Relaxed point defects in Ti3GeO8 (C222)

Each is one defect in a periodic cell, named by the atoms that it adds and removes. Nearby atoms may have rearranged, and its site needn't be the most stable one. Unless it was free, the lattice is the bulk crystal's, which may come from another functional.

Al in place of one Ge atom (AlGe5O48Ti18, charge +3), loosely relaxed in r2SCAN:
72
Lattice="0 -9.5649 0 0 0 -10.5933 7.9446 -4.7824 -5.2967" pbc="T T T"
O 7.941 -6.722 -15.849
Ti 6.594 -11.993 -14.6
O 6.607 -4.389 -14.55
O 6.583 -9.947 -14.444
O 5.275 -12.444 -13.27
Ge 5.274 -4.789 -13.266
O 7.911 -7.68 -13.227
O 5.252 -6.704 -13.222
O 3.938 -9.908 -11.997
O 6.603 -5.187 -11.969
Ti 3.934 -2.428 -11.957
O 6.745 -9.256 -11.892
Ti 6.612 -7.145 -11.944
O 4.002 -4.378 -11.921
Ti 5.339 -9.607 -10.885
O 7.906 -12.355 -10.652
O 5.309 -11.493 -10.613
Ti 0.044 -9.548 -10.602
O 2.633 -6.733 -10.616
O 7.862 -6.741 -10.573
Ti 2.639 -4.769 -10.608
Ti 7.924 -4.777 -10.607
O 2.678 -2.802 -10.557
O 5.18 -7.752 -10.542
Ti 6.587 -12.049 -9.281
O 1.426 -9.963 -9.313
O 1.279 -4.379 -9.311
O 6.583 -4.376 -9.25
Ti 1.333 -2.37 -9.262
Ti 3.957 -7.041 -9.24
O 3.959 -5.154 -9.216
O 6.138 -9.841 -8.892
O 4.86 -9.292 -8.423
O 2.731 -7.844 -8.102
O 5.253 -12.472 -7.953
O 7.868 -11.36 -8.043
O 0.05 -6.729 -8.033
Ge 0.077 -4.813 -7.983
Al 2.429 -9.646 -7.87
O 7.938 -7.634 -7.904
O 5.304 -6.643 -7.921
Ge 5.308 -4.782 -7.892
O 2.575 -1.914 -7.799
O 4.298 -9.837 -7.166
Ti 1.339 -7.225 -6.673
O 1.366 -5.214 -6.72
Ti 6.623 -7.122 -6.571
O 6.632 -5.146 -6.627
O 3.982 -4.405 -6.594
Ti 3.93 -2.516 -6.628
O 1.376 -9.181 -6.544
O 6.755 -9.138 -6.482
O 7.887 -12.357 -5.377
O 2.646 -6.762 -5.359
O 5.207 -11.434 -5.327
O 5.29 -7.582 -5.284
Ti 2.56 -4.806 -5.257
O 2.612 -2.855 -5.251
Ti 5.409 -9.53 -5.192
O 3.866 -9.197 -4.073
Ti 3.933 -7.167 -4.003
O 1.097 -4.419 -4.043
Ti 1.265 -2.386 -3.981
O 1.258 -9.975 -3.94
O 3.91 -5.176 -3.924
Ge 2.597 -9.56 -2.715
O 2.598 -7.662 -2.707
O 2.621 -1.905 -2.646
Ge 0.03 -4.72 -2.53
O 1.342 -9.155 -1.364
Ti 1.324 -7.16 -1.351
O 1.388 -5.174 -1.403

Al in place of one Ge atom (AlGe5O48Ti18, atomic moments summing to 0.8 μB), loosely relaxed in r2SCAN:
72
Lattice="0 -9.5649 0 0 0 -10.5933 7.9446 -4.7824 -5.2967" pbc="T T T"
Ti 6.618 -11.956 -14.574
O 6.637 -9.949 -14.538
O 6.602 -4.396 -14.544
O 5.296 -12.436 -13.243
O 5.292 -6.692 -13.236
Ge 5.292 -4.783 -13.243
O 3.955 -9.932 -11.939
O 6.633 -9.183 -11.946
Ti 6.617 -7.176 -11.911
O 6.605 -5.169 -11.942
O 3.981 -4.387 -11.943
Ti 3.975 -2.401 -11.913
O 7.944 -12.377 -10.596
O 5.301 -11.522 -10.599
Ti 5.282 -9.552 -10.572
O 5.297 -7.605 -10.59
O 2.651 -6.747 -10.601
O 7.941 -6.745 -10.587
Ti 2.648 -4.779 -10.574
O 2.658 -2.816 -10.579
Ti 0.015 -0.018 -10.569
Ti 6.625 -11.974 -9.279
O 1.326 -9.946 -9.242
O 6.631 -9.935 -9.24
O 3.961 -9.205 -9.243
Ti 3.95 -7.185 -9.243
O 3.99 -5.172 -9.249
O 1.309 -4.4 -9.246
O 6.604 -4.385 -9.243
Ti 1.346 -2.365 -9.234
O 2.641 -7.641 -7.96
O 5.293 -12.431 -7.943
Al 2.637 -9.564 -7.946
O 0.005 -6.697 -7.95
O 5.286 -6.699 -7.94
Ge 0.003 -4.783 -7.945
Ge 5.298 -4.783 -7.945
O 0.005 -2.871 -7.937
O 2.649 -1.921 -7.933
O 6.624 -9.201 -6.654
Ti 1.347 -7.2 -6.651
O 3.962 -9.92 -6.646
O 1.343 -9.187 -6.627
Ti 6.623 -7.158 -6.613
O 1.306 -5.168 -6.638
O 6.604 -5.181 -6.646
O 3.985 -4.392 -6.645
Ti 3.953 -2.382 -6.649
O 7.941 -12.387 -5.303
O 5.294 -11.529 -5.299
Ti 0.015 -9.555 -5.323
Ti 5.281 -9.577 -5.314
O 5.302 -7.612 -5.288
O 2.659 -6.751 -5.312
Ti 2.646 -4.782 -5.316
O 2.65 -2.817 -5.29
Ti 3.973 -7.163 -3.976
O 3.981 -5.178 -3.951
O 1.31 -4.395 -3.953
Ti 1.321 -2.392 -3.971
O 1.33 -9.953 -3.943
O 3.953 -9.196 -3.95
O 2.642 -7.66 -2.659
O 0 -6.69 -2.655
Ge 2.638 -9.566 -2.648
Ge 0.01 -4.785 -2.649
O 0 -2.881 -2.637
O 2.647 -1.906 -2.638
O 1.344 -9.181 -1.336
Ti 1.322 -7.173 -1.321
O 1.306 -5.17 -1.34
O -0.001 -1.972 0

Al in place of one Ge atom (AlGe5O48Ti18, charge +2, atomic moments summing to 0.9 μB), loosely relaxed in r2SCAN:
72
Lattice="0 -9.5649 0 0 0 -10.5933 7.9446 -4.7824 -5.2967" pbc="T T T"
O 6.599 -4.372 -14.56
Ti 6.693 -11.984 -14.486
O 6.724 -9.849 -14.464
O 5.312 -12.428 -13.238
O 7.926 -11.42 -13.185
O 5.339 -6.687 -13.237
Ge 5.313 -4.776 -13.206
O 3.996 -9.931 -11.967
O 6.653 -5.14 -11.952
Ti 3.985 -11.933 -11.908
O 6.679 -9.134 -11.899
Ti 6.655 -7.142 -11.896
O 3.995 -4.364 -11.92
O 2.683 -6.695 -10.668
O 5.27 -11.495 -10.564
Ti 5.284 -9.512 -10.575
O 0.033 -7.619 -10.556
O 5.331 -7.556 -10.599
Ti 2.644 -4.754 -10.602
O 2.644 -2.785 -10.577
Ti 1.187 -2.413 -9.413
Ti 6.615 -11.947 -9.29
O 1.305 -10.077 -9.261
O 3.902 -9.069 -9.274
Ti 3.964 -7.113 -9.328
O 6.627 -4.38 -9.295
O 6.605 -9.947 -9.231
O 3.982 -5.113 -9.243
O 1.321 -4.384 -9.228
Al 2.404 -9.201 -8.213
O 2.575 -7.431 -8.032
O 5.297 -6.684 -7.99
Ge 5.345 -4.801 -8.017
O 5.33 -12.48 -7.902
O 7.935 -11.479 -7.933
Ge 7.895 -9.583 -7.918
O 7.919 -7.684 -7.933
O 0.081 -2.829 -7.896
Ge 0.089 -4.725 -7.842
O 2.753 -2.285 -7.839
O 3.258 -10.688 -7.384
O 6.492 -9.207 -6.683
O 1.38 -9.077 -6.681
Ti 6.541 -7.204 -6.692
O 6.653 -5.188 -6.705
Ti 1.359 -7.132 -6.583
O 1.375 -5.128 -6.595
O 4.12 -4.55 -6.514
Ti 4.172 -2.731 -6.397
Ti 7.924 -4.786 -5.365
O 5.346 -11.423 -5.262
Ti 0.055 -9.519 -5.325
O 0.005 -7.558 -5.284
O 5.287 -7.587 -5.285
O 7.859 -6.796 -5.344
O 0.052 -1.927 -5.294
O 2.653 -6.754 -5.241
Ti 2.6 -4.825 -5.159
O 2.709 -2.861 -5.218
Ti 5.487 -9.498 -5.072
O 3.943 -9.207 -4.011
O 1.349 -9.943 -3.943
Ti 3.99 -7.166 -3.926
O 3.975 -5.18 -3.873
O 1.283 -4.411 -3.908
Ti 1.307 -2.378 -3.937
Ge 2.658 -9.57 -2.645
O 2.666 -7.675 -2.639
O 2.631 -1.903 -2.619
O 1.354 -9.176 -1.324
Ti 1.324 -7.159 -1.341
O 1.245 -5.149 -1.307

Al in place of one Ge atom (AlGe15O128Ti48, charge -1), relaxed in r2SCAN:
192
Lattice="-10.5928 -9.5649 0 -10.5928 9.5649 0 0 -9.5649 -10.5933" pbc="T T T"
Ti -7.935 -14.361 -10.587
Ti -13.241 -14.348 -10.589
O -7.944 -12.393 -10.59
O -5.299 -11.526 -10.591
Ti -15.911 -9.547 -10.572
O -10.59 -7.604 -10.591
O -13.237 -6.742 -10.592
O -7.946 -6.737 -10.59
Ti -7.955 -4.77 -10.587
O -13.246 -2.822 -10.592
Ti -10.571 -0.018 -10.571
Ti -14.568 -11.951 -9.273
Ti -9.268 -11.963 -9.27
O -17.222 -9.182 -9.251
Ti -11.917 -7.17 -9.267
Ti -6.622 -7.168 -9.27
Ti -1.323 -7.179 -9.273
Ti -14.567 -2.395 -9.267
O -9.26 -0.384 -9.252
O -11.902 -14.74 -9.247
O -14.581 -13.956 -9.246
O -9.282 -13.963 -9.246
O -14.546 -9.955 -9.247
O -9.253 -9.958 -9.247
O -3.962 -9.957 -9.247
O -11.927 -9.173 -9.246
O -6.636 -9.172 -9.246
O -1.344 -9.176 -9.246
Ti -17.235 -7.211 -9.244
O -17.197 -5.178 -9.249
O -11.904 -5.17 -9.248
O -6.608 -5.168 -9.247
O -14.578 -4.395 -9.248
O -9.285 -4.388 -9.249
Ti -9.249 -2.355 -9.245
Ge -15.892 -4.792 -7.951
Ge -10.59 -4.774 -7.951
O -10.595 -16.265 -7.949
Ge -10.59 -14.357 -7.94
O -10.589 -12.445 -7.944
O -13.236 -11.474 -7.947
O -7.944 -11.475 -7.945
Ge -13.238 -9.566 -7.945
Ge -7.945 -9.566 -7.945
Ge -2.652 -9.566 -7.945
O -13.237 -7.656 -7.943
O -7.946 -7.654 -7.946
O -2.654 -7.656 -7.948
O -18.538 -7.641 -7.946
O -15.887 -6.699 -7.941
O -10.588 -6.685 -7.947
O -5.301 -6.685 -7.944
Ge -5.299 -4.774 -7.94
O -15.895 -2.88 -7.947
O -10.595 -2.865 -7.942
O -5.295 -2.865 -7.95
O -13.246 -1.909 -7.943
O -7.944 -1.925 -7.946
Al -7.944 -0.001 -7.946
O -11.904 -13.961 -6.642
Ti -11.916 -11.96 -6.624
O -11.927 -9.957 -6.644
O -6.635 -9.958 -6.644
O -14.547 -9.177 -6.644
O -9.254 -9.173 -6.644
O -3.962 -9.174 -6.644
Ti -19.841 -7.212 -6.647
Ti -14.567 -7.179 -6.618
Ti -9.267 -7.168 -6.621
Ti -3.973 -7.17 -6.624
O -19.877 -5.177 -6.642
O -14.58 -5.174 -6.644
O -9.281 -5.167 -6.644
O -3.985 -5.17 -6.643
O -17.201 -4.399 -6.644
O -11.902 -4.391 -6.644
O -6.604 -4.389 -6.642
Ti -17.214 -2.398 -6.621
Ti -11.914 -2.386 -6.618
Ti -6.642 -2.354 -6.648
O -11.936 -0.389 -6.644
O -6.629 -0.384 -6.639
O -9.261 0.383 -6.639
O -10.59 -11.526 -5.299
Ti -10.592 -9.566 -5.297
Ti -5.298 -9.565 -5.297
O -15.886 -7.607 -5.294
O -10.593 -7.604 -5.297
O -5.3 -7.604 -5.299
O -18.535 -6.752 -5.295
O -13.24 -6.742 -5.294
O -7.944 -6.737 -5.3
O -2.653 -6.742 -5.298
Ti -18.548 -4.796 -5.303
Ti -13.241 -4.783 -5.301
Ti -7.935 -4.77 -5.303
Ti -2.649 -4.782 -5.29
O -18.539 -2.828 -5.3
O -13.243 -2.823 -5.295
O -7.948 -2.813 -5.295
O -2.645 -2.822 -5.299
O -15.89 -1.962 -5.297
O -10.597 -1.957 -5.293
O -5.292 -1.971 -5.292
Ti -10.572 0.018 -5.319
Ti -5.318 -0.019 -5.319
O -10.598 1.971 -5.291
O -9.254 -9.957 -3.953
O -11.929 -9.176 -3.952
O -6.635 -9.174 -3.952
Ti -17.21 -7.177 -3.975
Ti -11.918 -7.174 -3.971
Ti -6.624 -7.17 -3.973
O -17.201 -5.175 -3.953
O -11.903 -5.172 -3.951
O -14.58 -4.394 -3.95
O -9.281 -4.391 -3.952
O -3.987 -4.394 -3.951
Ti -19.859 -2.395 -3.973
Ti -14.565 -2.391 -3.971
Ti -9.274 -2.388 -3.975
Ti -3.976 -2.385 -3.975
O -14.554 -0.39 -3.953
Ti -11.915 2.385 -3.974
O -11.903 4.394 -3.951
O -6.607 -5.17 -3.95
O -19.876 -4.395 -3.949
O -9.254 -0.39 -3.947
O -3.956 -0.398 -3.948
O -11.934 0.397 -3.947
O -6.635 0.39 -3.946
O -7.947 -7.656 -2.652
O -10.595 -6.69 -2.65
O -5.298 -6.69 -2.652
O -15.888 -2.875 -2.651
O -18.536 -1.909 -2.652
O -10.591 6.691 -2.653
Ge -7.945 -9.566 -2.65
O -13.242 -7.662 -2.649
O -15.886 -6.689 -2.647
Ge -15.894 -4.783 -2.649
Ge -10.588 -4.783 -2.648
Ge -5.293 -4.783 -2.649
O -10.596 -2.875 -2.647
O -5.3 -2.874 -2.646
O -13.241 -1.903 -2.648
O -7.946 -1.908 -2.646
O -2.648 -1.917 -2.649
Ge -13.241 0.009 -2.648
Ge -7.945 -0.001 -2.647
Ge -2.648 -0.012 -2.648
O -13.242 1.916 -2.649
O -7.944 1.909 -2.646
O -10.591 2.875 -2.645
Ge -10.597 4.782 -2.648
O -9.254 -9.176 -1.351
O -17.228 -0.39 -1.351
O -1.34 -0.398 -1.35
Ti -14.564 -7.174 -1.327
Ti -9.273 -7.178 -1.323
O -14.579 -5.171 -1.347
O -9.28 -5.175 -1.345
O -17.201 -4.391 -1.345
O -11.903 -4.394 -1.346
O -6.606 -4.395 -1.348
Ti -17.209 -2.388 -1.323
Ti -11.917 -2.391 -1.327
Ti -6.624 -2.395 -1.325
Ti -1.321 -2.385 -1.324
O -11.928 -0.39 -1.344
O -6.635 -0.391 -1.344
O -14.549 0.397 -1.35
O -9.255 0.391 -1.344
O -3.961 0.389 -1.344
Ti -14.567 2.385 -1.324
Ti -9.265 2.395 -1.324
O -14.579 4.394 -1.347
O -9.282 4.395 -1.348
O -11.903 5.17 -1.346
O -10.597 -7.607 -0.003
O -7.947 -6.752 -0.002
O -13.243 -6.742 -0.002
O -13.24 -2.823 -0.002
O -15.886 -1.958 -0.003
O -10.593 -1.961 0.001
Ti -10.592 0 0
Ti -5.298 -0.001 0
O -15.885 1.971 -0.006
O -5.297 1.961 0
Ti -13.241 4.782 -0.007
O -7.942 6.752 -0.002
O -10.597 7.593 -0.005

Al in place of one Ge atom (AlGe15O128Ti48, charge +1), relaxed in r2SCAN:
192
Lattice="-10.5928 -9.5649 0 -10.5928 9.5649 0 0 -9.5649 -10.5933" pbc="T T T"
O -10.58 -17.177 -10.592
Ti -13.242 -14.348 -10.589
O -7.937 -12.389 -10.589
O -15.902 -11.519 -10.592
O -10.597 -11.521 -10.581
O -5.264 -11.535 -10.591
Ti -10.611 -9.562 -10.561
Ti -5.279 -9.569 -10.561
O -10.626 -7.596 -10.592
O -5.293 -7.61 -10.582
O -7.953 -6.741 -10.589
Ti -11.902 -16.736 -9.275
O -11.902 -14.733 -9.253
O -14.58 -13.963 -9.252
Ti -14.582 -11.959 -9.275
Ti -9.262 -11.955 -9.267
O -14.545 -9.96 -9.276
O -1.344 -9.171 -9.275
Ti -17.219 -7.182 -9.282
Ti -11.941 -7.175 -9.255
Ti -6.629 -7.176 -9.267
O -17.201 -5.169 -9.258
O -11.905 -5.169 -9.252
O -14.577 -4.396 -9.251
O -9.281 -4.396 -9.256
Ti -14.542 -2.39 -9.255
Ti -9.263 -2.382 -9.281
O -9.28 -13.957 -9.244
O -9.261 -9.956 -9.233
O -3.945 -9.962 -9.221
O -17.164 -9.157 -9.235
O -11.945 -9.169 -9.22
O -6.628 -9.175 -9.232
O -6.61 -5.174 -9.245
O -9.318 -0.409 -9.236
Al -18.537 -9.565 -8.153
O -18.656 -7.659 -8.053
Ge -10.601 -14.343 -7.955
O -13.254 -11.466 -7.953
O -2.637 -7.664 -7.953
Ge -15.897 -4.78 -7.955
Ge -10.586 -4.787 -7.955
Ge -5.289 -4.789 -7.955
O -7.827 -1.904 -8.049
O -10.606 -16.246 -7.931
O -10.593 -12.434 -7.945
O -7.936 -11.47 -7.944
Ge -13.294 -9.561 -7.933
Ge -7.945 -9.566 -7.937
O -13.281 -7.663 -7.927
O -7.954 -7.659 -7.945
O -15.943 -6.69 -7.92
O -10.609 -6.695 -7.943
O -5.297 -6.696 -7.944
O -15.874 -2.869 -7.943
O -10.54 -2.874 -7.92
O -5.285 -2.884 -7.931
O -13.203 -1.902 -7.925
Ge -13.188 -0.006 -7.933
O -14.714 -9.183 -6.7
Ti -19.772 -7.104 -6.671
O -14.585 -5.177 -6.654
O -11.896 -4.389 -6.653
Ti -6.711 -2.465 -6.671
O -11.767 -0.383 -6.701
O -11.901 -13.948 -6.646
Ti -11.927 -11.941 -6.641
Ti -6.606 -11.945 -6.626
O -11.996 -9.938 -6.614
O -6.619 -9.947 -6.644
O -9.27 -9.184 -6.643
O -3.893 -9.193 -6.614
Ti -14.604 -7.168 -6.612
Ti -9.283 -7.186 -6.626
Ti -3.962 -7.189 -6.641
O -19.858 -5.176 -6.65
O -9.285 -5.186 -6.644
O -3.988 -5.183 -6.646
O -17.196 -4.38 -6.644
O -6.624 -4.391 -6.649
Ti -11.877 -2.397 -6.612
O -7.207 -0.165 -6.406
O -8.691 0.176 -6.406
O -5.379 -1.846 -5.39
O -10.514 1.847 -5.389
O -10.609 -11.517 -5.308
Ti -10.612 -9.562 -5.296
O -10.606 -7.605 -5.296
O -5.282 -7.613 -5.309
O -7.946 -6.76 -5.302
O -18.503 -6.72 -5.308
O -13.258 -6.747 -5.299
O -2.61 -6.748 -5.331
Ti -18.51 -4.751 -5.277
Ti -13.241 -4.783 -5.307
Ti -7.974 -4.816 -5.276
Ti -2.649 -4.783 -5.32
O -18.538 -2.806 -5.303
O -13.225 -2.819 -5.298
O -7.981 -2.846 -5.307
O -2.688 -2.817 -5.332
O -15.877 -1.961 -5.296
Ti -15.87 -0.004 -5.296
O -15.902 -7.574 -5.246
O -10.581 -1.991 -5.245
Ti -10.59 -0.054 -5.167
Ti -5.299 0.054 -5.168
Ti -9.278 -11.943 -3.98
O -9.267 -9.949 -3.954
O -6.623 -9.181 -3.953
Ti -11.932 -7.172 -3.972
Ti -6.613 -7.188 -3.98
O -11.908 -5.174 -3.955
O -6.607 -5.178 -3.963
O -19.876 -4.387 -3.962
O -14.576 -4.392 -3.955
O -3.997 -4.374 -3.976
Ti -14.551 -2.394 -3.972
Ti -4.008 -2.389 -4.021
O -3.97 -0.351 -3.964
O -11.92 0.35 -3.963
Ti -11.884 2.389 -4.02
O -11.895 4.373 -3.977
O -11.946 -9.174 -3.943
O -17.2 -5.148 -3.931
O -9.284 -4.419 -3.93
Ti -9.248 -2.423 -3.92
O -14.537 -0.392 -3.944
O -9.268 -0.408 -3.853
O -6.621 0.407 -3.852
Ti -6.643 2.422 -3.921
Ge -7.945 -9.566 -2.655
O -7.946 -7.661 -2.663
O -5.28 -6.688 -2.673
Ge -5.299 -4.78 -2.662
O -5.317 -2.864 -2.695
O -18.538 -1.905 -2.662
O -2.689 -1.902 -2.689
O -13.202 1.902 -2.689
O -10.574 2.865 -2.695
Ge -10.591 4.779 -2.662
O -10.61 6.689 -2.674
O -13.256 -7.656 -2.647
O -15.904 -6.674 -2.621
O -10.606 -6.7 -2.643
Ge -15.875 -4.768 -2.634
Ge -10.609 -4.799 -2.634
O -15.877 -2.866 -2.644
O -10.58 -2.891 -2.622
O -13.227 -1.909 -2.646
O -7.922 -1.917 -2.627
Ge -13.245 -0.005 -2.629
Ge -7.945 -0.001 -2.575
Ge -2.646 0.003 -2.629
O -7.969 1.917 -2.629
O -6.598 -4.39 -1.353
O -1.345 -0.413 -1.358
O -14.544 0.412 -1.357
O -14.571 4.401 -1.37
O -9.291 4.39 -1.353
O -11.91 5.164 -1.369
O -9.251 -9.182 -1.345
Ti -9.267 -7.18 -1.329
O -14.569 -5.171 -1.345
O -9.29 -5.179 -1.341
O -17.193 -4.387 -1.341
O -11.912 -4.394 -1.344
Ti -17.215 -2.386 -1.329
Ti -11.916 -2.394 -1.311
Ti -6.598 -2.4 -1.304
Ti -1.336 -2.402 -1.346
O -17.23 -0.384 -1.346
O -11.925 -0.387 -1.344
O -6.636 -0.402 -1.296
O -9.252 0.401 -1.296
O -3.964 0.386 -1.343
Ti -14.553 2.402 -1.346
Ti -9.291 2.4 -1.304
Ti -3.973 2.394 -1.311
O -13.237 -6.743 0.001
O -7.923 -6.743 -0.033
Ti -7.945 -4.786 -0.004
O -13.246 -2.823 0.001
Ti -15.887 0.017 -0.011
O -15.881 1.987 -0.024
O -13.248 2.824 -0.004
Ti -13.241 4.782 -0.005
Ti -7.945 4.786 -0.004
O -13.235 6.741 -0.004
O -7.966 6.743 -0.032
O -10.601 7.577 -0.024
Ti -10.596 9.547 -0.012

V in place of one Ti atom (Ge6O48Ti17V, charge -1, atomic moments summing to 1.9 μB), loosely relaxed in r2SCAN:
72
Lattice="0 -9.5649 0 0 0 -10.5933 7.9446 -4.7824 -5.2967" pbc="T T T"
O 7.943 -6.741 -15.888
Ti 6.643 -11.953 -14.543
O 6.644 -9.949 -14.538
O 6.607 -4.391 -14.543
O 5.285 -12.441 -13.24
O 5.304 -6.688 -13.242
Ge 5.289 -4.786 -13.248
O 3.957 -9.952 -11.951
Ti 3.969 -11.953 -11.926
O 6.636 -9.178 -11.948
Ti 6.62 -7.172 -11.922
O 6.604 -5.163 -11.942
O 3.981 -4.393 -11.945
Ti 7.925 -14.313 -10.585
O 7.891 -12.388 -10.555
O 5.27 -11.524 -10.587
Ti 5.302 -9.565 -10.606
O 0.008 -7.607 -10.594
O 5.306 -7.613 -10.604
O 2.658 -6.735 -10.614
O 7.941 -6.736 -10.595
Ti 2.647 -4.782 -10.595
O 2.639 -2.821 -10.6
Ti 6.622 -11.952 -9.276
O 1.342 -9.958 -9.256
O 3.97 -9.191 -9.264
Ti 3.967 -7.169 -9.266
O 1.313 -4.396 -9.251
Ti 1.324 -2.39 -9.266
O 6.631 -9.951 -9.248
O 3.986 -5.164 -9.248
O 6.598 -4.408 -9.232
Ge 2.664 -9.551 -7.956
O 2.696 -7.656 -7.991
O 5.288 -12.444 -7.929
O 7.936 -11.465 -7.929
Ge 7.944 -9.56 -7.946
O 7.942 -7.652 -7.946
O 0.001 -6.709 -7.949
O 5.31 -6.683 -7.945
Ge 0.017 -4.8 -7.933
Ge 5.288 -4.781 -7.936
O 0.01 -2.88 -7.944
O 2.655 -1.899 -7.95
O 1.345 -9.167 -6.651
O 3.969 -9.959 -6.644
O 6.638 -9.174 -6.642
V 1.34 -7.245 -6.636
Ti 6.618 -7.171 -6.623
O 6.606 -5.166 -6.636
O 1.307 -5.137 -6.64
O 3.988 -4.397 -6.636
Ti 3.977 -2.394 -6.614
O 5.301 -11.521 -5.29
Ti 5.301 -9.568 -5.289
O 5.302 -7.604 -5.303
O 2.645 -6.764 -5.294
Ti 2.605 -4.81 -5.333
O 2.641 -2.83 -5.302
O 1.34 -9.946 -3.959
O 3.963 -9.173 -3.952
Ti 3.955 -7.158 -3.999
O 3.978 -5.177 -3.954
Ti 1.317 -2.389 -3.99
O 1.309 -4.386 -3.94
Ge 2.647 -9.561 -2.657
O 2.638 -1.902 -2.654
O 2.646 -7.657 -2.648
O 1.338 -9.179 -1.351
Ti 1.324 -7.171 -1.332
O 1.308 -5.164 -1.346
Ti 0.001 -9.561 -0.003

V in place of one Ti atom (Ge6O48Ti17V, charge -3, atomic moments summing to 3.7 μB), loosely relaxed in r2SCAN:
72
Lattice="0 -9.5649 0 0 0 -10.5933 7.9446 -4.7824 -5.2967" pbc="T T T"
O 7.936 -6.811 -15.879
Ti 6.639 -11.973 -14.593
O 6.635 -9.93 -14.541
O 6.59 -4.396 -14.529
O 5.298 -12.435 -13.224
O 7.938 -11.466 -13.23
O 5.3 -6.683 -13.243
Ge 5.298 -4.777 -13.241
Ti 3.979 -11.957 -11.923
O 3.97 -9.942 -11.941
O 6.64 -9.189 -11.938
Ti 6.626 -7.177 -11.923
O 6.609 -5.164 -11.935
O 3.994 -4.41 -11.936
O 5.293 -11.517 -10.579
Ti 5.3 -9.564 -10.589
O 5.288 -7.613 -10.607
O 0.003 -7.533 -10.586
O 2.661 -6.73 -10.597
O 7.938 -6.737 -10.586
Ti 2.638 -4.778 -10.589
O 2.651 -2.832 -10.594
V 0 -0.001 -10.588
Ti 6.625 -11.956 -9.266
O 6.644 -9.938 -9.252
Ti 3.977 -7.172 -9.267
O 6.605 -4.4 -9.254
Ti 1.306 -2.373 -9.295
O 1.361 -9.946 -9.235
O 3.976 -9.183 -9.236
O 3.995 -5.156 -9.246
O 1.318 -4.417 -9.239
O 5.294 -6.694 -7.951
O 5.298 -12.44 -7.936
Ge 2.65 -9.571 -7.944
O 2.648 -7.662 -7.943
Ge 0.002 -4.783 -7.948
Ge 5.299 -4.782 -7.94
O 0.01 -2.881 -7.933
O 2.654 -1.909 -7.937
O 6.59 -5.168 -6.659
O 3.955 -9.939 -6.638
O 1.339 -9.184 -6.64
O 6.628 -9.201 -6.65
Ti 1.322 -7.172 -6.626
Ti 6.639 -7.158 -6.603
O 1.307 -5.161 -6.64
O 3.978 -4.405 -6.646
Ti 3.968 -2.391 -6.626
O 5.278 -11.518 -5.281
Ti 0.001 -9.564 -5.295
Ti 5.308 -9.564 -5.293
O -0.001 -7.612 -5.294
O 5.282 -7.619 -5.303
O 2.654 -6.733 -5.305
Ti 2.645 -4.778 -5.291
O 2.638 -2.83 -5.298
O 1.345 -9.947 -3.96
Ti 3.969 -7.172 -3.969
Ti 1.323 -2.392 -3.972
O 3.957 -9.187 -3.945
O 3.977 -5.157 -3.945
O 1.307 -4.408 -3.948
O 2.657 -7.651 -2.652
Ge 2.648 -9.562 -2.644
O 0.001 -6.683 -2.649
Ge 0.003 -4.784 -2.638
O 0.003 -2.881 -2.645
O 2.655 -1.902 -2.649
O 1.355 -9.178 -1.363
Ti 1.309 -7.189 -1.305
O 1.318 -5.148 -1.349

V in place of one Ti atom (Ge6O48Ti17V, charge -2, atomic moments summing to 2.8 μB), loosely relaxed in r2SCAN:
72
Lattice="0 -9.5649 0 0 0 -10.5933 7.9446 -4.7824 -5.2967" pbc="T T T"
O 7.943 -6.813 -15.886
Ti 6.637 -11.974 -14.589
O 6.634 -9.938 -14.539
O 6.59 -4.395 -14.529
O 5.293 -12.433 -13.227
O 7.943 -11.47 -13.23
O 5.294 -6.686 -13.236
Ge 5.299 -4.776 -13.242
Ti 3.982 -11.954 -11.923
O 3.968 -9.946 -11.943
O 6.638 -9.182 -11.939
Ti 6.626 -7.174 -11.922
O 6.607 -5.171 -11.934
O 3.994 -4.404 -11.933
O 5.3 -11.519 -10.587
V 0.002 -9.562 -10.59
Ti 5.298 -9.565 -10.592
O 5.299 -7.609 -10.6
O 0.006 -7.529 -10.588
O 2.666 -6.735 -10.598
O 7.939 -6.741 -10.59
Ti 2.64 -4.778 -10.593
O 2.658 -2.829 -10.587
Ti 6.624 -11.954 -9.264
Ti 3.976 -7.172 -9.268
O 6.604 -4.396 -9.253
Ti 1.313 -2.372 -9.291
O 1.358 -9.951 -9.235
O 6.64 -9.945 -9.249
O 3.974 -9.181 -9.239
O 3.99 -5.166 -9.24
O 1.316 -4.405 -9.238
O 5.293 -12.44 -7.941
Ge 2.648 -9.57 -7.948
O 2.654 -7.659 -7.947
O 5.293 -6.698 -7.949
Ge 0.001 -4.784 -7.948
Ge 5.299 -4.784 -7.939
O 0.004 -2.878 -7.934
O 2.651 -1.913 -7.938
O 6.59 -5.173 -6.658
Ti 3.972 -11.955 -6.625
O 3.955 -9.944 -6.642
O 1.341 -9.178 -6.639
O 6.63 -9.191 -6.647
Ti 1.318 -7.174 -6.626
Ti 6.64 -7.155 -6.6
O 1.308 -5.164 -6.638
O 3.979 -4.401 -6.64
O 5.282 -11.519 -5.287
Ti 0.001 -9.562 -5.295
Ti 5.306 -9.565 -5.295
O 0.003 -7.608 -5.295
O 5.29 -7.612 -5.296
O 2.654 -6.739 -5.305
Ti 2.648 -4.781 -5.295
O 2.639 -2.828 -5.294
O 1.342 -9.953 -3.961
Ti 3.964 -7.173 -3.97
Ti 1.324 -2.393 -3.971
O 3.957 -9.183 -3.949
O 3.974 -5.166 -3.94
O 1.308 -4.4 -3.946
O 2.656 -7.648 -2.659
O 2.651 -1.906 -2.652
Ge 2.647 -9.56 -2.646
O 0.003 -6.686 -2.647
Ge 0.001 -4.785 -2.64
O -0.001 -2.88 -2.645
O 1.355 -9.174 -1.365
Ti 1.306 -7.192 -1.301
O 1.315 -5.154 -1.345
